Relaxed structures from a DFT study of interstitial H at the intrinsic stacking fault on (111) in InAs (F-43m)

They can include metastable forms, forms that only their symmetry keeps from distorting, and reference structures, such as a clean host or a free molecule. Many lattices were held, and may come from another functional. Learned potentials proposed many of the starting structures, and made any amorphous part.

A periodic cell with the fault and a point defect at one site (96 As, 1 H and 96 In atoms, charge +1), relaxed in r2SCAN:
193
Lattice="13.0058 -7.5089 0 0 15.0178 0 0 0 28.3332" pbc="T T T"
As 6.499 -3.746 2.64
As 10.84 -3.748 2.64
As 0.001 0.005 2.645
As 4.335 0.005 2.643
As 8.671 0.005 2.647
As 2.169 3.761 2.64
As 6.509 3.763 2.64
As 10.84 3.759 2.644
As 0.001 7.514 2.646
As 4.338 7.514 2.647
As 8.674 7.514 2.643
As 2.169 11.268 2.644
In 8.669 -4.997 3.51
In 2.169 -1.247 3.522
In 6.502 -1.245 3.522
In 10.839 -1.247 3.522
In 0.002 2.51 3.517
In 4.341 2.512 3.51
In 8.673 2.508 3.523
In 2.17 6.262 3.522
In 6.507 6.264 3.522
In 10.841 6.262 3.522
In 0.002 10.018 3.523
In 4.336 10.017 3.523
As 8.662 -4.992 6.165
As 2.171 -1.244 6.18
As 6.5 -1.244 6.18
As 10.839 -1.248 6.179
As 0.002 2.511 6.174
As 4.347 2.517 6.165
As 8.673 2.508 6.181
As 2.169 6.261 6.179
As 6.508 6.265 6.18
As 10.838 6.265 6.18
As 0.001 10.019 6.183
As 4.336 10.017 6.181
In 10.828 -6.241 7.031
In 2.181 1.268 7.031
In 4.336 -2.499 7.058
In 8.669 -2.495 7.053
In 6.504 1.258 7.056
In 10.84 1.254 7.054
In 0.002 5.012 7.056
In 4.341 5.015 7.053
In 8.673 5.01 7.057
In 2.17 8.763 7.053
In 6.505 8.768 7.056
In 0.002 12.524 7.051
As 10.813 -6.233 9.687
As 4.336 -2.502 9.719
As 8.663 -2.496 9.711
As 10.842 1.244 9.713
As 2.194 1.276 9.688
As 6.5 1.259 9.714
As 0.001 5.008 9.715
As 4.345 5.013 9.711
As 8.671 5.007 9.719
As 2.165 8.752 9.713
As 6.507 8.768 9.714
As 0.001 12.521 9.722
In 0.001 0.037 10.473
In 6.504 -3.752 10.608
In 10.831 -3.737 10.596
In 4.338 0.001 10.596
In 8.665 0.005 10.595
In 10.84 3.747 10.573
In 2.177 3.772 10.596
In 6.504 3.757 10.608
In 0.001 7.505 10.609
In 4.343 7.514 10.594
In 8.67 7.51 10.596
In 2.168 11.255 10.573
As 0 0.387 13.145
As 10.822 -3.705 13.262
As 4.347 -0.007 13.264
As 8.64 -0.009 13.258
As 10.768 3.706 13.251
As 2.183 3.804 13.262
As 6.512 3.755 13.273
As 0 7.514 13.274
As 4.365 7.5 13.258
As 8.658 7.502 13.264
As 2.238 11.214 13.251
As 6.493 11.265 13.273
H 0 13.957 13.64
In 10.73 -6.173 14.196
In 4.355 -2.489 14.21
In 8.647 -2.493 14.172
In 10.804 1.194 14.169
In 2.274 1.336 14.196
In 6.502 1.26 14.174
In -0.001 5.015 14.175
In 4.358 5.016 14.172
In 8.65 5.02 14.21
In 2.201 8.702 14.17
In 6.503 8.769 14.174
In -0.001 11.938 14.365
As 8.667 -2.508 16.829
As 6.505 1.248 16.832
As 10.835 1.235 16.829
As 2.186 1.254 16.838
As 0 4.999 16.831
As 4.338 5.001 16.83
As 2.17 8.744 16.829
As 6.5 8.757 16.832
As 10.819 8.763 16.839
As 8.669 5.002 16.857
As 0 12.481 16.915
As 4.336 12.51 16.857
In 10.836 -3.746 17.725
In 0 0.03 17.693
In 4.349 -0.003 17.736
In 8.666 -0.01 17.724
In 6.496 3.746 17.73
In 2.17 3.763 17.725
In 0 7.499 17.722
In 4.34 7.499 17.725
In 8.657 7.506 17.736
In 6.51 11.255 17.73
In 10.808 3.719 17.759
In 2.198 11.228 17.759
As -0.001 15.004 20.346
As 10.837 -3.76 20.372
As 4.337 -0.003 20.38
As 8.669 -0.008 20.372
As 2.167 3.749 20.372
As 6.502 3.749 20.377
As 10.832 3.74 20.398
As -0.001 7.501 20.37
As 4.335 7.501 20.372
As 8.667 7.506 20.38
As 2.173 11.249 20.398
As 6.503 11.257 20.377
In 0 2.493 21.246
In 8.671 -5.008 21.262
In 6.504 -1.258 21.261
In 10.837 -1.257 21.258
In 4.334 2.501 21.262
In 8.661 2.49 21.27
In 2.167 6.252 21.258
In 6.501 6.251 21.262
In 10.837 6.254 21.253
In 0 9.997 21.267
In 4.344 9.999 21.27
In 2.168 13.763 21.253
As 8.671 -5.006 23.911
As 6.502 -1.253 23.91
As 10.838 -1.253 23.908
As 0 2.498 23.898
As 4.334 2.503 23.911
As 8.668 2.499 23.917
As 2.168 6.255 23.908
As 6.504 6.256 23.911
As 10.841 6.258 23.903
As 0 10.008 23.915
As 4.337 10.008 23.917
As 2.164 13.766 23.903
In 10.84 -6.258 24.789
In 4.333 -2.503 24.788
In 8.671 -2.503 24.792
In 6.5 1.249 24.796
In 10.838 1.248 24.795
In 2.167 1.251 24.789
In 0 5.002 24.785
In 4.336 5.006 24.792
In 8.674 5.006 24.788
In 2.169 8.757 24.795
In 6.506 8.758 24.796
In 0 12.514 24.79
As 10.841 -6.254 27.441
As 4.333 -2.499 27.44
As 8.67 -2.499 27.444
As 2.167 1.255 27.441
As 6.502 1.254 27.447
As 10.838 1.253 27.447
As 0.001 5.009 27.438
As 4.337 5.01 27.444
As 8.675 5.01 27.44
As 2.169 8.762 27.447
As 6.505 8.763 27.447
As 0.001 12.518 27.442
In 10.84 -3.75 28.319
In 6.501 -3.749 28.319
In 0.001 0.003 28.323
In 4.334 0.003 28.322
In 8.67 0.003 28.325
In 2.168 3.759 28.319
In 6.507 3.759 28.32
In 10.84 3.757 28.323
In 0.001 7.51 28.324
In 4.338 7.512 28.325
In 8.675 7.512 28.322
In 2.169 11.266 28.323

A periodic cell with the fault and a point defect at one site (96 As, 1 H and 96 In atoms, charge +1), relaxed in r2SCAN:
193
Lattice="13.0058 -7.5089 0 0 15.0178 0 0 0 28.3332" pbc="T T T"
As 10.838 -3.751 2.639
As 6.495 -3.748 2.635
As 0 0.002 2.64
As 4.336 0.001 2.639
As 8.67 0.002 2.641
As 2.168 3.758 2.639
As 6.511 3.761 2.635
As 10.837 3.756 2.639
As 0 7.502 2.635
As 4.335 7.51 2.641
As 8.669 7.51 2.639
As 2.169 11.265 2.638
In 8.664 -5 3.497
In 2.168 -1.25 3.512
In 6.504 -1.248 3.519
In 10.836 -1.25 3.518
In 0 2.506 3.511
In 4.342 2.508 3.497
In 8.672 2.503 3.518
In 2.17 6.259 3.518
In 6.502 6.261 3.518
In 10.838 6.259 3.513
In 0 10.006 3.498
In 4.334 10.012 3.518
As 8.642 -4.989 6.154
As 2.168 -1.251 6.174
As 10.836 -1.251 6.177
As 6.503 -1.249 6.177
As 0 2.505 6.173
As 4.363 2.52 6.154
As 8.672 2.502 6.177
As 2.169 6.258 6.177
As 6.502 6.26 6.177
As 10.837 6.258 6.174
As 0 9.981 6.155
As 4.334 10.012 6.177
In 10.806 -6.237 6.999
In 4.338 -2.504 7.048
In 2.2 1.271 6.999
In 0 5.01 7.047
In 8.668 5.005 7.048
In 0 12.479 7
In 8.67 -2.496 7.061
In 6.508 1.25 7.061
In 10.833 1.249 7.061
In 4.335 5.013 7.061
In 2.173 8.759 7.061
In 6.497 8.759 7.061
As 10.765 -6.215 9.676
As 4.351 -2.511 9.708
As 8.669 -2.501 9.718
As 2.235 1.292 9.675
As 6.502 1.253 9.719
As 10.838 1.251 9.719
As 0.001 5.025 9.707
As 4.336 5.007 9.718
As 8.654 4.997 9.707
As 2.166 8.761 9.719
As 6.501 8.763 9.718
As -0.001 12.437 9.679
In 13.002 -7.506 10.002
In 6.513 -3.759 10.622
In 10.85 -3.715 10.615
In 4.36 -0.026 10.615
In 8.67 0.001 10.611
In 6.493 3.75 10.623
In 10.8 3.747 10.616
In 2.157 3.792 10.615
In 0 7.521 10.623
In 4.334 7.51 10.611
In 8.643 7.481 10.614
In 2.205 11.257 10.616
H 0.037 -0.009 12.139
As 6.5 -3.753 13.281
As 10.838 -3.737 13.273
As 4.349 -0.009 13.275
As 8.67 -0.001 13.271
As 10.823 3.745 13.274
As 2.167 3.769 13.275
As 6.504 3.755 13.281
As 0 7.505 13.282
As 4.335 7.508 13.271
As 8.653 7.498 13.272
As 2.183 11.254 13.275
As 0.003 -0.002 13.671
In 4.338 -2.506 14.192
In 8.662 -2.495 14.173
In 10.834 1.239 14.173
In 2.273 1.311 14.239
In 6.513 1.253 14.173
In 0 5.009 14.192
In 4.342 5.013 14.173
In 8.666 5.002 14.191
In 2.171 8.748 14.173
In 6.49 8.763 14.173
In 10.734 8.819 14.224
In 0 12.394 14.232
As 4.335 -2.501 16.845
As 8.67 -2.501 16.83
As 6.507 1.253 16.83
As 10.838 1.25 16.83
As 0.001 5.005 16.844
As 4.338 5.009 16.831
As 8.673 5.008 16.844
As 2.17 8.759 16.83
As 6.502 8.762 16.83
As 10.825 -6.248 16.869
As 2.185 1.262 16.88
As 0.001 12.497 16.875
In 6.506 -3.754 17.719
In 10.834 -3.74 17.737
In 0.001 0 17.727
In 4.354 -0.001 17.74
In 8.672 0.001 17.719
In 10.829 3.743 17.739
In 2.175 3.772 17.741
In 6.503 3.755 17.719
In 0.001 7.513 17.719
In 4.337 7.51 17.719
In 8.657 7.508 17.736
In 2.18 11.252 17.739
As 6.505 -3.754 20.369
As 10.837 -3.748 20.381
As 0.001 0.002 20.374
As 4.342 0 20.385
As 8.671 0.001 20.368
As 2.17 3.762 20.385
As 6.502 3.755 20.369
As 10.835 3.752 20.383
As 0.001 7.511 20.369
As 4.336 7.511 20.368
As 8.666 7.509 20.381
As 2.172 11.261 20.383
In 8.67 -5.004 21.257
In 2.17 -1.251 21.255
In 6.51 -1.253 21.258
In 10.839 -1.244 21.257
In 0.001 2.508 21.255
In 4.338 2.506 21.258
In 8.666 2.501 21.258
In 2.169 6.267 21.258
In 6.499 6.256 21.257
In 10.837 6.258 21.255
In 0.001 10.011 21.258
In 4.342 10.01 21.258
As 8.67 -5.003 23.908
As 2.167 -1.248 23.906
As 6.506 -1.25 23.909
As 10.838 -1.247 23.908
As 0 2.504 23.906
As 4.336 2.506 23.909
As 8.669 2.504 23.908
As 2.168 6.263 23.909
As 6.501 6.259 23.908
As 10.839 6.261 23.905
As 0 10.014 23.909
As 4.338 10.013 23.908
In 10.838 -6.254 24.786
In 4.336 -2.5 24.782
In 8.673 -2.5 24.788
In 2.169 1.255 24.786
In 6.503 1.253 24.789
In 10.838 1.256 24.788
In 0.001 5.008 24.783
In 4.334 5.009 24.788
In 8.671 5.009 24.782
In 2.169 8.765 24.789
In 6.504 8.762 24.789
In 0 12.517 24.786
As 10.838 -6.254 27.44
As 4.333 -2.499 27.435
As 8.671 -2.499 27.441
As 2.168 1.255 27.44
As 6.503 1.255 27.442
As 10.838 1.255 27.441
As 0 5.008 27.436
As 4.336 5.01 27.441
As 8.672 5.01 27.435
As 2.168 8.764 27.442
As 6.503 8.764 27.442
As 0 12.518 27.44
In 10.839 -3.751 28.316
In 6.5 -3.749 28.312
In 0 0.004 28.316
In 4.335 0.002 28.316
In 8.671 0.004 28.318
In 2.168 3.759 28.316
In 6.506 3.76 28.313
In 10.838 3.759 28.316
In 0.001 7.509 28.313
In 4.336 7.513 28.318
In 8.671 7.511 28.316
In 2.168 11.268 28.316

A periodic cell with the fault and a point defect at one site (96 As, 1 H and 96 In atoms, charge +1), relaxed in r2SCAN:
193
Lattice="13.0058 -7.5089 0 0 15.0178 0 0 0 28.3332" pbc="T T T"
In 6.517 -3.761 -0.001
In 6.487 3.748 -0.001
In -0.001 7.529 -0.001
H 0.023 0.015 1.528
As 10.827 -3.743 2.647
As 4.349 0.01 2.646
As 8.671 0.003 2.646
As 10.837 3.742 2.645
As 2.181 3.766 2.646
As 4.335 7.512 2.646
As 8.657 7.519 2.645
As 2.169 11.252 2.647
As 6.503 -3.752 2.651
As 6.503 3.758 2.651
As 0 7.512 2.651
As 0.004 0.005 3.059
In 8.666 -5 3.55
In 6.514 -1.252 3.542
In 10.836 -1.238 3.543
In 8.663 2.499 3.542
In 2.171 6.271 3.542
In 6.493 6.258 3.542
In 0 10.009 3.55
In 4.344 10.008 3.543
In 2.274 -1.309 3.611
In 4.342 2.509 3.55
In 0.001 2.629 3.611
In 10.735 6.201 3.604
As 8.669 -5 6.196
As 2.186 -1.257 6.245
As 6.506 -1.249 6.193
As 10.84 -1.246 6.193
As 0.002 2.526 6.246
As 4.341 2.509 6.197
As 8.671 2.507 6.193
As 2.169 6.263 6.193
As 6.504 6.26 6.193
As 10.825 6.253 6.239
As 0.001 10.012 6.196
As 4.338 10.016 6.193
In 10.829 -6.247 7.093
In 4.359 -2.511 7.108
In 8.674 -2.495 7.081
In 2.181 1.262 7.094
In 6.508 1.252 7.081
In 10.836 1.255 7.081
In 0.002 5.035 7.108
In 4.336 5.014 7.081
In 8.653 4.999 7.105
In 2.173 8.764 7.081
In 6.502 8.761 7.081
In 0.002 12.506 7.093
As 10.839 -6.254 9.739
As 4.345 -2.504 9.75
As 8.673 -2.499 9.73
As 2.171 1.256 9.74
As 6.505 1.254 9.73
As 10.839 1.256 9.73
As 0.002 5.018 9.75
As 4.337 5.01 9.73
As 8.666 5.006 9.747
As 2.17 8.764 9.73
As 6.505 8.763 9.73
As 0.002 12.517 9.739
In 6.513 -3.756 10.627
In 10.839 -3.749 10.623
In 0.002 0.003 10.623
In 4.341 0.004 10.623
In 8.673 0.003 10.619
In 2.172 3.761 10.623
In 6.498 3.754 10.626
In 10.839 3.756 10.623
In 0.002 7.522 10.627
In 4.338 7.513 10.62
In 8.67 7.512 10.623
In 2.171 11.264 10.623
As 6.507 -3.754 13.284
As 10.839 -3.753 13.28
As 0.001 0.002 13.281
As 4.337 0.002 13.28
As 8.671 0.002 13.278
As 2.169 3.756 13.28
As 6.501 3.755 13.283
As 10.839 3.756 13.28
As 0.001 7.514 13.283
As 4.336 7.511 13.278
As 8.671 7.511 13.28
As 2.168 11.265 13.28
In 10.838 -6.256 14.164
In 4.336 -2.502 14.16
In 8.672 -2.5 14.165
In 2.168 1.253 14.164
In 6.504 1.252 14.165
In 10.837 1.253 14.165
In 0.001 5.008 14.16
In 4.335 5.009 14.165
In 8.671 5.007 14.16
In 2.17 8.763 14.165
In 6.503 8.76 14.165
In 0 12.516 14.164
As 10.838 -6.257 16.825
As 4.335 -2.501 16.82
As 8.671 -2.502 16.825
As 2.168 1.252 16.825
As 6.504 1.252 16.825
As 10.838 1.252 16.825
As 0 5.005 16.82
As 4.335 5.007 16.825
As 8.672 5.007 16.82
As 2.168 8.761 16.825
As 6.503 8.761 16.825
As 0 12.515 16.824
In 6.501 -3.752 17.697
In 10.84 -3.753 17.699
In 0.001 0.001 17.7
In 4.336 0 17.699
In 8.671 0.001 17.701
In 2.167 3.756 17.699
In 6.506 3.757 17.697
In 10.838 3.756 17.699
In 0.001 7.507 17.697
In 4.336 7.51 17.701
In 8.671 7.509 17.699
In 2.169 11.265 17.699
As 10.837 -3.753 20.355
As 6.495 -3.75 20.351
As -0.001 0 20.356
As 4.336 0 20.354
As 8.67 0 20.356
As 2.167 3.756 20.355
As 6.509 3.759 20.351
As 10.836 3.754 20.355
As -0.001 7.501 20.351
As 4.335 7.509 20.356
As 8.669 7.509 20.355
As 2.168 11.263 20.354
In 8.664 -5.002 21.215
In 2.168 -1.252 21.228
In 10.836 -1.251 21.233
In 6.504 -1.249 21.234
In 0 2.504 21.227
In 4.341 2.507 21.214
In 8.671 2.501 21.233
In 2.17 6.258 21.233
In 6.501 6.26 21.233
In 10.837 6.257 21.228
In 0 10.005 21.215
In 4.334 10.01 21.233
As 8.643 -4.99 23.872
As 2.168 -1.252 23.889
As 6.504 -1.25 23.892
As 10.835 -1.25 23.892
As -0.001 2.505 23.889
As 4.361 2.519 23.872
As 8.669 2.5 23.892
As 2.169 6.259 23.892
As 6.499 6.259 23.892
As 10.836 6.257 23.889
As -0.001 9.981 23.872
As 4.334 10.009 23.892
In 10.806 -6.239 24.716
In 2.198 1.27 24.716
In -0.001 12.479 24.717
In 4.339 -2.505 24.761
In 8.671 -2.497 24.778
In 6.506 1.248 24.778
In 10.832 1.25 24.778
In -0.001 5.012 24.761
In 4.333 5.012 24.778
In 8.665 5.004 24.76
In 2.172 8.759 24.778
In 6.498 8.757 24.778
As 10.768 -6.216 27.395
As 4.355 -2.514 27.421
As 8.673 -2.502 27.437
As 2.234 1.292 27.394
As 6.5 1.251 27.437
As 10.835 1.255 27.436
As 13.004 4.928 27.395
As -0.001 5.032 27.421
As 4.331 5.007 27.437
As 8.649 4.995 27.42
As 2.168 8.765 27.437
As 6.502 8.76 27.436
In 13.003 -7.508 27.723
In 10.856 -3.714 28.327
In 4.358 -0.033 28.326
In 8.669 0.001 28.325
In 2.149 3.794 28.326
In 10.795 3.751 28.326
In 4.334 7.511 28.326
In 8.645 7.476 28.326
In 2.209 11.262 28.327

A periodic cell with the fault and a point defect at one site (96 As, 1 H and 96 In atoms, charge +1), relaxed in r2SCAN:
193
Lattice="13.0058 -7.5089 0 0 15.0178 0 0 0 28.3332" pbc="T T T"
As 6.507 -3.752 2.642
As 10.839 -3.748 2.635
As 0.004 0.004 2.64
As 4.341 0.003 2.64
As 8.673 0.003 2.641
As 2.172 3.76 2.64
As 6.52 3.766 2.624
As 10.845 3.755 2.636
As 0.003 7.513 2.641
As 4.338 7.512 2.641
As 8.673 7.516 2.636
As 2.172 11.263 2.635
In 8.676 -5.001 3.517
In 2.172 -1.253 3.507
In 6.508 -1.25 3.519
In 10.842 -1.247 3.517
In 0 2.51 3.507
In 4.355 2.516 3.489
In 8.677 2.507 3.514
In 2.171 6.263 3.518
In 6.509 6.263 3.514
In 10.839 6.259 3.502
In 0.006 10.015 3.517
In 4.339 10.015 3.516
As 4.378 2.529 6.145
As 8.678 -4.999 6.178
As 13 -4.993 6.172
As 6.512 -1.253 6.18
As 10.843 -1.247 6.176
As 8.68 2.506 6.173
As 10.823 6.25 6.165
As 2.17 6.269 6.179
As 6.51 6.265 6.174
As 0.009 10.016 6.178
As 4.341 10.016 6.176
As 2.175 13.756 6.172
In 2.196 1.268 6.923
In 12.993 5.017 7.025
In 10.841 8.745 7.026
In 4.35 -2.504 7.059
In 8.682 -2.499 7.065
In 6.522 1.248 7.053
In 10.845 1.256 7.052
In 0.006 5.021 7.058
In 4.34 5.025 7.052
In 8.66 5.001 7.067
In 2.176 8.771 7.066
In 6.509 8.766 7.052
As 2.502 1.445 9.584
As 8.676 -2.508 9.722
As 12.993 -2.494 9.717
As 10.848 1.225 9.708
As 6.556 1.265 9.711
As 12.999 4.924 9.697
As 4.371 5.044 9.711
As 8.675 5.01 9.724
As 2.166 8.769 9.723
As 6.483 8.784 9.709
As 10.764 8.797 9.697
As 4.335 12.503 9.717
H 1.258 0.709 10.089
In 6.511 -3.747 10.627
In 4.462 -0.044 10.641
In 8.694 -0.012 10.622
In 10.807 3.7 10.619
In 6.513 3.761 10.626
In 2.188 3.89 10.645
In 0.008 7.515 10.626
In 4.336 7.535 10.621
In 8.607 7.511 10.619
In 10.838 -3.731 10.658
In 2.188 11.253 10.657
In 12.515 7.227 10.816
As 10.833 -3.754 13.304
As 4.346 -0.013 13.285
As 8.667 -0.003 13.279
As 13.001 0.002 13.283
As 10.827 3.746 13.279
As 2.16 3.772 13.287
As 6.499 3.754 13.282
As 4.33 7.509 13.279
As 8.657 7.505 13.279
As 2.165 11.26 13.304
As 6.501 11.26 13.283
As 12.977 7.494 13.368
In 2.194 1.267 14.148
In 8.659 -2.499 14.183
In 12.995 -2.492 14.191
In 10.83 1.245 14.18
In 6.509 1.255 14.18
In 4.34 5.011 14.181
In 8.664 5.003 14.179
In 12.992 4.962 14.215
In 2.164 8.751 14.183
In 6.492 8.758 14.179
In 10.792 8.772 14.215
In 4.338 12.503 14.19
As 8.664 -2.502 16.838
As 13.001 -2.503 16.842
As 2.158 1.247 16.807
As 10.833 1.248 16.835
As 6.499 1.252 16.834
As 4.332 5.004 16.835
As 8.667 5.005 16.835
As 2.164 8.756 16.837
As 6.496 8.759 16.835
As 4.332 12.513 16.842
As 12.999 4.994 16.86
As 10.824 8.762 16.86
In 10.831 -3.747 17.729
In 4.328 0.002 17.712
In 8.665 0 17.721
In 13.001 0.001 17.725
In 2.165 3.749 17.711
In 10.826 3.745 17.73
In 6.5 3.754 17.719
In 4.331 7.507 17.722
In 8.656 7.504 17.73
In 13.001 7.507 17.714
In 2.17 11.255 17.728
In 6.5 11.26 17.723
As 10.835 -3.753 20.376
As 0 0.001 20.364
As 4.33 0.002 20.362
As 8.666 0 20.37
As 13.002 0 20.373
As 2.166 3.751 20.362
As 6.501 3.754 20.369
As 10.833 3.752 20.376
As 4.333 7.507 20.37
As 8.665 7.508 20.376
As 2.167 11.261 20.375
As 6.5 11.262 20.372
In 2.167 -1.251 21.25
In 6.498 -1.251 21.247
In 4.333 2.503 21.25
In 2.165 6.254 21.247
In 10.838 6.259 21.248
In 8.668 -5.006 21.254
In 10.834 -1.249 21.255
In -0.001 2.503 21.25
In 8.666 2.502 21.255
In 13.004 2.502 21.254
In 6.499 6.255 21.255
In 4.334 10.009 21.254
As 8.67 -5.005 23.906
As 6.5 -1.251 23.9
As 10.836 -1.25 23.906
As 2.168 -1.25 23.902
As 0.001 2.504 23.903
As 4.335 2.504 23.902
As 8.669 2.503 23.907
As 2.166 6.257 23.9
As 6.502 6.257 23.906
As 10.841 6.26 23.9
As -0.001 10.013 23.906
As 4.335 10.011 23.906
In 10.839 -6.256 24.782
In 4.335 -2.502 24.782
In 8.668 -2.501 24.783
In 2.169 1.253 24.783
In 6.502 1.251 24.783
In 10.838 1.253 24.785
In 0 5.007 24.783
In 4.333 5.007 24.783
In 8.674 5.009 24.779
In 2.167 8.759 24.782
In 6.503 8.76 24.785
In 0.001 12.517 24.782
As 10.842 -6.254 27.437
As 4.338 -2.501 27.437
As 8.67 -2.5 27.437
As 2.172 1.255 27.439
As 6.504 1.253 27.438
As 10.839 1.253 27.439
As 0.001 5.009 27.437
As 4.336 5.009 27.437
As 8.678 5.012 27.432
As 2.169 8.761 27.437
As 6.504 8.763 27.439
As 0.003 12.519 27.437
In 6.505 -3.752 28.317
In 10.839 -3.75 28.311
In 0.004 0.004 28.314
In 4.338 0.001 28.316
In 8.672 0.003 28.317
In 2.169 3.759 28.316
In 6.511 3.76 28.302
In 10.843 3.757 28.312
In 0.002 7.512 28.317
In 4.337 7.511 28.317
In 8.674 7.514 28.313
In 2.17 11.265 28.311

A periodic cell with the fault and a point defect at one site (96 As, 1 H and 96 In atoms, charge +1), relaxed in r2SCAN:
193
Lattice="13.0058 -7.5089 0 0 15.0178 0 0 0 28.3332" pbc="T T T"
As 6.504 -3.756 2.637
As 10.812 -3.737 2.616
As 0 0.001 2.632
As 4.337 0.001 2.634
As 8.673 0.003 2.637
As 13.004 0.003 2.637
As 2.168 3.758 2.634
As 6.531 3.772 2.615
As 10.839 3.753 2.637
As 4.339 7.511 2.637
As 8.67 7.512 2.637
As 2.169 11.234 2.616
In 12.975 -4.986 3.46
In 6.509 -1.252 3.506
In 10.84 -1.244 3.522
In 4.368 2.523 3.459
In 8.676 2.501 3.522
In 13.002 2.503 3.523
In 2.169 6.264 3.506
In 6.504 6.265 3.522
In 10.835 6.257 3.505
In 4.341 10.011 3.522
In 8.668 10.01 3.523
In 2.169 13.732 3.459
As 12.937 -4.965 6.138
As 4.405 2.545 6.137
As 2.168 13.688 6.137
As 8.672 -5.007 6.181
As 6.525 -1.263 6.166
As 10.841 -1.25 6.181
As 8.669 2.502 6.181
As 13.004 2.507 6.181
As 10.817 6.247 6.166
As 2.168 6.284 6.166
As 6.501 6.259 6.181
As 4.336 10.016 6.181
In 2.169 1.254 6.461
In 4.378 -2.505 7.071
In 8.687 -2.511 7.079
In 6.528 1.219 7.071
In 10.838 1.253 7.069
In 0.018 5.046 7.071
In 4.318 5.046 7.071
In 8.656 4.998 7.078
In 12.965 5.004 7.071
In 10.815 8.727 7.072
In 2.168 8.781 7.079
In 6.503 8.762 7.069
H 2.168 1.25 8.593
As 10.824 -6.249 9.723
As 8.671 -2.503 9.729
As 12.992 -2.494 9.722
As 6.516 1.26 9.722
As 10.838 1.252 9.721
As 4.349 5.014 9.722
As 8.67 5.007 9.729
As 2.167 8.762 9.73
As 6.502 8.761 9.721
As 0 12.5 9.723
As 4.335 12.5 9.723
As 2.167 1.251 10.123
In 10.832 -3.75 10.636
In 8.681 -0.001 10.623
In 13.002 0.011 10.624
In 10.832 3.747 10.624
In 6.509 3.758 10.635
In 4.339 7.519 10.623
In 8.66 7.508 10.624
In 2.168 11.258 10.636
In 6.509 11.256 10.624
In 4.439 -0.059 10.686
In 2.167 3.875 10.686
In 12.902 7.449 10.688
As 6.504 -3.755 13.281
As 10.84 -3.755 13.289
As 4.351 -0.009 13.328
As 8.672 0 13.28
As 2.167 3.773 13.327
As 6.5 3.754 13.289
As 10.836 3.754 13.281
As 0 7.511 13.281
As 4.335 7.512 13.28
As 8.668 7.509 13.281
As 12.99 7.5 13.329
As 2.167 11.267 13.289
In 8.67 -2.502 14.173
In 12.994 -2.491 14.194
In 2.168 1.252 14.183
In 6.519 1.255 14.194
In 10.837 1.252 14.172
In 4.346 5.019 14.193
In 8.67 5.007 14.173
In 13 4.99 14.194
In 2.167 8.76 14.173
In 6.502 8.76 14.172
In 10.821 8.765 14.194
In 4.339 12.499 14.194
As 10.833 -6.253 16.846
As 8.669 -2.5 16.831
As 13.001 -2.499 16.846
As 2.169 1.253 16.836
As 6.509 1.256 16.846
As 10.839 1.253 16.83
As 4.341 5.011 16.846
As 8.673 5.008 16.831
As 2.169 8.76 16.831
As 6.504 8.762 16.83
As 0.001 12.51 16.847
As 4.335 12.511 16.846
In 6.507 -3.756 17.718
In 10.833 -3.749 17.724
In -0.001 0.001 17.715
In 4.339 0 17.715
In 8.676 0 17.719
In 2.169 3.759 17.715
In 6.509 3.76 17.724
In 10.836 3.753 17.719
In 0 7.515 17.718
In 4.337 7.515 17.719
In 8.667 7.509 17.719
In 2.168 11.259 17.724
As 6.505 -3.754 20.368
As 10.838 -3.752 20.372
As 0.002 0.002 20.366
As 4.335 0.002 20.366
As 8.673 0.001 20.369
As 2.169 3.755 20.366
As 6.505 3.757 20.373
As 10.838 3.755 20.369
As 0.001 7.512 20.368
As 4.337 7.512 20.369
As 8.67 7.51 20.369
As 2.168 11.264 20.373
In 8.671 -5.005 21.249
In 2.169 -1.249 21.246
In 6.504 -1.25 21.243
In 10.84 -1.249 21.249
In 0.001 2.505 21.246
In 4.336 2.505 21.246
In 8.672 2.503 21.249
In 2.169 6.259 21.243
In 6.503 6.26 21.25
In 10.84 6.259 21.243
In 0 10.014 21.249
In 4.338 10.014 21.25
As 8.671 -5.004 23.902
As 2.169 -1.249 23.9
As 6.503 -1.249 23.896
As 10.84 -1.249 23.902
As 0.002 2.505 23.9
As 4.337 2.505 23.9
As 8.672 2.505 23.902
As 2.169 6.258 23.896
As 6.504 6.26 23.903
As 10.842 6.261 23.896
As 0.001 10.013 23.902
As 4.337 10.014 23.903
In 10.84 -6.256 24.776
In 4.337 -2.5 24.777
In 8.67 -2.499 24.773
In 2.17 1.254 24.777
In 6.504 1.253 24.776
In 10.84 1.254 24.779
In 0.003 5.008 24.777
In 4.336 5.009 24.777
In 8.676 5.01 24.773
In 2.17 8.759 24.774
In 6.505 8.762 24.779
In 0.001 12.517 24.776
As 10.839 -6.256 27.432
As 4.338 -2.502 27.433
As 8.665 -2.496 27.429
As 2.17 1.254 27.433
As 6.506 1.253 27.433
As 10.84 1.254 27.435
As 0.001 5.009 27.433
As 4.337 5.009 27.433
As 8.68 5.013 27.428
As 2.169 8.753 27.429
As 6.505 8.763 27.435
As 0.001 12.516 27.433
In 6.504 -3.754 28.312
In 10.833 -3.748 28.292
In 0.002 0.002 28.304
In 4.338 0.002 28.306
In 8.674 0.004 28.312
In 2.17 3.758 28.306
In 6.512 3.761 28.291
In 10.841 3.755 28.312
In 0 7.512 28.312
In 4.339 7.511 28.312
In 8.672 7.513 28.312
In 2.17 11.257 28.292
